Relaxed structures: Fm-3m ScS(100) on Fm-3m Li3Sb(100)

8 cells of ScS(100) on 5 of Li3Sb(100), with [010] along [01-3]; the film is strained by −0.9% and −0.9% in the plane and +0.5% along its normal. The learned potential PET-MAD placed the film on the substrate, for up to three pairs of terminations. DFT then relaxed up to 6 Å on each side of the interface, with the rest of the substrate held and the rest of the film rigid, and the same atoms of each slab alone.

The interface (105 Li, 40 S, 35 Sb and 40 Sc atoms), relaxed in r2SCAN+rVV10:
220
Lattice="4.6144 9.2287 0 -9.2287 4.6144 0 0 0 48" pbc="T T F"
Li 0.005 2.277 6.574
Li -4.61 6.891 6.574
Li 0.005 6.891 6.574
Li -4.61 11.506 6.574
Li 0.005 11.506 6.574
Sb -2.305 2.324 7.955
Sb -6.919 6.938 7.955
Sb -2.305 6.938 7.955
Sb 2.309 6.938 7.955
Sb -2.305 11.552 7.955
Li -4.61 4.6 8.263
Li 0.004 4.6 8.263
Li -4.61 9.214 8.263
Li 0.004 9.214 8.263
Li -4.61 13.829 8.263
Li 0.002 2.304 9.649
Li -6.918 4.622 9.611
Li -2.304 4.622 9.611
Li 2.311 4.622 9.611
Li -4.612 6.919 9.649
Li 0.002 6.919 9.649
Li -2.304 9.237 9.611
Li 2.311 9.237 9.611
Li -4.612 11.533 9.649
Li 0.002 11.533 9.649
Li -2.305 2.307 11.231
Li -6.92 6.921 11.231
Li -2.305 6.921 11.231
Li 2.309 6.921 11.231
Li -2.305 11.536 11.231
Sb -0.002 0 11.254
Sb -4.617 4.614 11.254
Sb -0.002 4.614 11.254
Sb -4.617 9.229 11.254
Sb -0.002 9.229 11.254
Li -4.614 2.307 12.839
Li 0 2.307 12.839
Li -6.921 4.614 12.839
Li -2.307 4.614 12.839
Li 2.307 4.614 12.839
Li -4.614 6.921 12.839
Li 0 6.922 12.839
Li -2.307 9.229 12.839
Li 2.307 9.229 12.839
Li -4.614 11.536 12.839
Li 0 0 14.471
Sb -2.307 2.307 14.471
Li -4.614 4.614 14.471
Li 0 4.614 14.471
Sb -6.921 6.921 14.471
Sb -2.307 6.922 14.471
Sb 2.307 6.922 14.471
Li -4.614 9.229 14.471
Li 0 9.229 14.471
Sb -2.307 11.536 14.471
Li -4.614 2.307 16.102
Li 0 2.307 16.102
Li -6.921 4.614 16.102
Li -2.307 4.614 16.102
Li 2.307 4.614 16.102
Li -4.614 6.921 16.102
Li 0 6.922 16.102
Li -2.307 9.229 16.102
Li 2.307 9.229 16.102
Li -4.614 11.536 16.102
Sb 0 0 17.734
Li -2.307 2.307 17.734
Sb -4.614 4.614 17.734
Sb 0 4.614 17.734
Li -6.921 6.921 17.734
Li -2.307 6.922 17.734
Li 2.307 6.922 17.734
Sb -4.614 9.229 17.734
Sb 0 9.229 17.734
Li -2.307 11.536 17.734
Li -4.614 2.307 19.365
Li 0 2.307 19.365
Li -6.921 4.614 19.365
Li -2.307 4.614 19.365
Li 2.307 4.614 19.365
Li -4.614 6.921 19.365
Li 0 6.922 19.365
Li -2.307 9.229 19.365
Li 2.307 9.229 19.365
Li -4.614 11.536 19.365
Li 0 0 20.997
Sb -2.307 2.307 20.997
Li -4.614 4.614 20.997
Li 0 4.614 20.997
Sb -6.921 6.921 20.997
Sb -2.307 6.922 20.997
Sb 2.307 6.922 20.997
Li -4.614 9.229 20.997
Li 0 9.229 20.997
Sb -2.307 11.536 20.997
Li -4.614 2.307 22.628
Li 0 2.307 22.628
Li -6.921 4.614 22.628
Li -2.307 4.614 22.628
Li 2.307 4.614 22.628
Li -4.614 6.921 22.628
Li 0 6.922 22.628
Li -2.307 9.229 22.628
Li 2.307 9.229 22.628
Li -4.614 11.536 22.628
Li 2.301 6.871 24.09
Sb -0.004 0.042 24.211
Li -2.257 2.212 24.232
Sb 0.057 4.529 24.215
Li -6.968 6.97 24.208
Sb -4.592 9.309 24.209
Li -2.429 11.558 24.185
Sb -4.64 4.631 24.296
Li -2.208 6.944 24.32
Sb -0.04 9.189 24.296
Li 2.411 9.138 25.799
Li -0.104 11.528 25.837
Li -2.137 4.457 25.862
Li 0.086 6.681 25.892
Li -4.555 7.148 25.857
Li -6.838 9.292 25.896
Li -4.729 11.622 25.902
Li -7.101 4.683 25.957
Li -2.479 9.322 26.139
Li 0.03 2.305 26.211
Li -4.561 4.775 27.086
Li 0.25 9.156 27.143
Sb -2.148 6.747 27.411
Sb -2.501 1.962 27.593
Sb 2.239 6.933 27.642
Sb -6.624 7.216 27.666
Sb -2.736 11.742 27.723
Li -4.888 9.826 28.24
Li 3.95 8.97 28.279
Li 0.964 4.591 28.392
Li -4.924 2.474 28.734
Li -2.394 4.311 28.738
Li -6.744 4.888 28.781
Li -4.275 6.753 28.807
Li -0.056 7.209 28.794
Sc 2.365 6.779 30.753
S 3.584 9.041 30.818
S -4.635 10.117 30.806
S 1.072 4.508 30.863
S 0.047 7.981 30.939
Sc -3.38 12.354 30.926
S -2.257 3.398 30.968
S -6.94 5.512 31.012
S -3.531 6.791 31.004
Sc -5.929 7.872 30.994
Sc 1.341 10.272 30.967
S -1.022 11.327 30.978
Sc 0.014 2.149 31.087
Sc -2.298 9.072 31.086
Sc -4.594 4.457 31.203
Sc -1.199 5.713 31.187
Sc 1.123 4.442 33.512
S 2.333 6.756 33.511
Sc 3.527 9.073 33.493
Sc -4.579 10.174 33.486
S 0.02 2.138 33.613
Sc -2.255 3.324 33.564
Sc -6.933 5.569 33.583
Sc -3.458 6.779 33.585
S -5.791 7.904 33.589
Sc -0.007 7.928 33.555
S -2.291 9.063 33.616
S 1.215 10.213 33.575
Sc -1.111 11.337 33.564
S -3.437 12.477 33.566
S -4.597 4.442 33.657
S -1.142 5.632 33.662
Sc 0.02 2.135 36.191
S -2.287 3.288 36.191
Sc -4.594 4.442 36.191
S 1.174 4.442 36.191
S -6.901 5.596 36.191
Sc -1.133 5.596 36.191
S -3.441 6.749 36.191
Sc 2.327 6.749 36.191
Sc -5.748 7.903 36.191
S 0.02 7.903 36.191
Sc -2.287 9.056 36.191
S 3.481 9.056 36.191
S -4.594 10.21 36.191
Sc 1.174 10.21 36.191
S -1.134 11.364 36.191
Sc -3.441 12.517 36.191
S 0.019 2.13 38.737
S -4.595 4.438 38.737
S -1.135 5.591 38.737
S 2.326 6.745 38.737
S -5.749 7.898 38.737
S -2.288 9.052 38.737
S 1.173 10.205 38.737
S -3.442 12.513 38.737
Sc -2.286 3.284 38.825
Sc 1.175 4.438 38.825
Sc -6.9 5.591 38.825
Sc -3.44 6.745 38.825
Sc 0.021 7.898 38.825
Sc 3.482 9.052 38.825
Sc -4.593 10.206 38.825
Sc -1.133 11.359 38.825
Sc 0.022 2.13 41.201
Sc -4.593 4.437 41.201
Sc -1.132 5.59 41.201
Sc 2.329 6.744 41.201
Sc -5.746 7.898 41.201
Sc -2.285 9.051 41.201
Sc 1.175 10.205 41.201
Sc -3.439 12.512 41.201
S -2.286 3.283 41.521
S 1.175 4.437 41.521
S -6.901 5.59 41.521
S -3.44 6.744 41.521
S 0.021 7.898 41.521
S 3.482 9.051 41.521
S -4.593 10.205 41.521
S -1.133 11.358 41.521

The strained slab of Fm-3m ScS(100) alone (40 S and 40 Sc atoms), relaxed in r2SCAN+rVV10:
80
Lattice="4.6144 9.2287 0 -9.2287 4.6144 0 0 0 24" pbc="T T F"
S -2.291 3.286 6.618
S 1.169 4.439 6.618
S -6.906 5.593 6.618
S -3.445 6.747 6.618
S 0.016 7.9 6.618
S 3.477 9.054 6.618
S -4.598 10.207 6.618
S -1.138 11.361 6.618
Sc 0.016 2.132 6.978
Sc -4.599 4.439 6.978
Sc -1.138 5.593 6.978
Sc 2.323 6.747 6.978
Sc -5.752 7.9 6.978
Sc -2.291 9.054 6.978
Sc 1.169 10.207 6.978
Sc -3.445 12.515 6.978
Sc -2.292 3.286 9.318
Sc 1.169 4.44 9.318
Sc -6.905 5.593 9.318
Sc -3.446 6.747 9.318
Sc 0.016 7.901 9.318
Sc 3.476 9.054 9.318
Sc -4.6 10.208 9.318
Sc -1.138 11.361 9.318
S 0.015 2.133 9.457
S -4.599 4.44 9.458
S -1.138 5.594 9.457
S 2.322 6.747 9.458
S -5.753 7.901 9.457
S -2.292 9.054 9.457
S 1.169 10.208 9.458
S -3.445 12.515 9.457
Sc 0.015 2.136 12.004
S -2.292 3.289 12.004
Sc -4.599 4.443 12.004
S 1.169 4.443 12.004
S -6.906 5.597 12.004
Sc -1.139 5.597 12.004
S -3.446 6.75 12.004
Sc 2.322 6.75 12.004
Sc -5.753 7.904 12.004
S 0.015 7.904 12.004
Sc -2.292 9.057 12.004
S 3.476 9.057 12.004
S -4.599 10.211 12.004
Sc 1.169 10.211 12.004
S -1.139 11.365 12.004
Sc -3.446 12.518 12.004
S 0.014 2.131 14.55
Sc -2.291 3.285 14.639
S -4.6 4.438 14.55
Sc 1.17 4.439 14.639
Sc -6.905 5.592 14.639
S -1.14 5.592 14.55
Sc -3.445 6.746 14.639
S 2.321 6.746 14.55
S -5.754 7.899 14.55
Sc 0.016 7.899 14.639
S -2.293 9.053 14.55
Sc 3.477 9.053 14.639
Sc -4.598 10.207 14.639
S 1.168 10.206 14.55
Sc -1.138 11.36 14.639
S -3.447 12.514 14.55
Sc 0.017 2.131 17.015
Sc -4.598 4.438 17.015
Sc -1.137 5.591 17.015
Sc 2.324 6.745 17.015
Sc -5.751 7.899 17.015
Sc -2.291 9.052 17.015
Sc 1.17 10.206 17.015
Sc -3.444 12.513 17.015
S -2.291 3.284 17.335
S 1.169 4.438 17.335
S -6.906 5.591 17.335
S -3.445 6.745 17.335
S 0.016 7.899 17.335
S 3.477 9.052 17.335
S -4.598 10.206 17.335
S -1.138 11.359 17.335
